Relaxed crystal structures

Bi4Sc3InO16 (P2), relaxed in r2SCAN:
{"group": "P2", "cell": {"a": 4.919, "b": 5.817, "c": 10.681, "beta": 91.42}, "sites": [["Bi", "1a", 0, 0.1759, 0], ["Bi", "1b", 0, 0.175, 0.5], ["Bi", "2e", -0.001, 0.824, 0.2515], ["In", "1c", 0.5, 0.6705, 0], ["Sc", "1d", 0.5, 0.6638, 0.5], ["Sc", "2e", 0.4998, 0.3316, 0.2513], ["O", "2e", 0.2277, 0.1052, 0.3385], ["O", "2e", 0.2303, 0.1027, 0.8379], ["O", "2e", 0.2274, 0.8991, 0.0903], ["O", "2e", 0.2295, 0.8945, 0.5869], ["O", "2e", 0.2699, 0.3936, 0.0876], ["O", "2e", 0.2726, 0.3956, 0.5848], ["O", "2e", 0.274, 0.6037, 0.3354], ["O", "2e", 0.2679, 0.5987, 0.8321]]}

Ca2Bi2O7 (Pnma), relaxed in r2SCAN:
{"group": "Pnma", "cell": {"a": 10.64, "b": 7.642, "c": 7.632}, "sites": [["Ca", "4a", 0, 0, 0], ["Ca", "4c", 0.2342, 0.25, 0.2516], ["Bi", "4b", 0, 0, 0.5], ["Bi", "4c", 0.2478, 0.25, 0.7404], ["O", "4c", 0.0313, 0.25, 0.4058], ["O", "4c", 0.1481, 0.25, 0.975], ["O", "4c", 0.3435, 0.25, 0.5044], ["O", "8d", 0.1235, 0.5452, 0.2944], ["O", "8d", 0.1392, 0.0168, 0.6899]]}

Ca2Bi2O7 (C2/c), relaxed in r2SCAN:
{"group": "C2/c", "cell": {"a": 13.185, "b": 7.594, "c": 15.2, "beta": 125.45}, "sites": [["Bi", "4a", 0, 0, 0], ["Bi", "4b", 0, 0.5, 0], ["Bi", "4d", 0.25, 0.25, 0.5], ["Bi", "4e", 0, 0.519, 0.25], ["Ca", "4c", 0.25, 0.25, 0], ["Ca", "4e", 0, 0.9836, 0.25], ["Ca", "8f", 0.7553, 0.2327, 0.2558], ["O", "8f", 0.1202, 0.9718, 0.1659], ["O", "8f", 0.3727, 0.221, 0.1761], ["O", "8f", 0.8745, 0.3049, 0.1666], ["O", "8f", 0.0806, 0.4958, 0.1644], ["O", "8f", 0.8644, 0.0348, 0.034], ["O", "8f", 0.0828, 0.2543, 0.0287], ["O", "8f", 0.679, 0.0888, 0.0623]]}
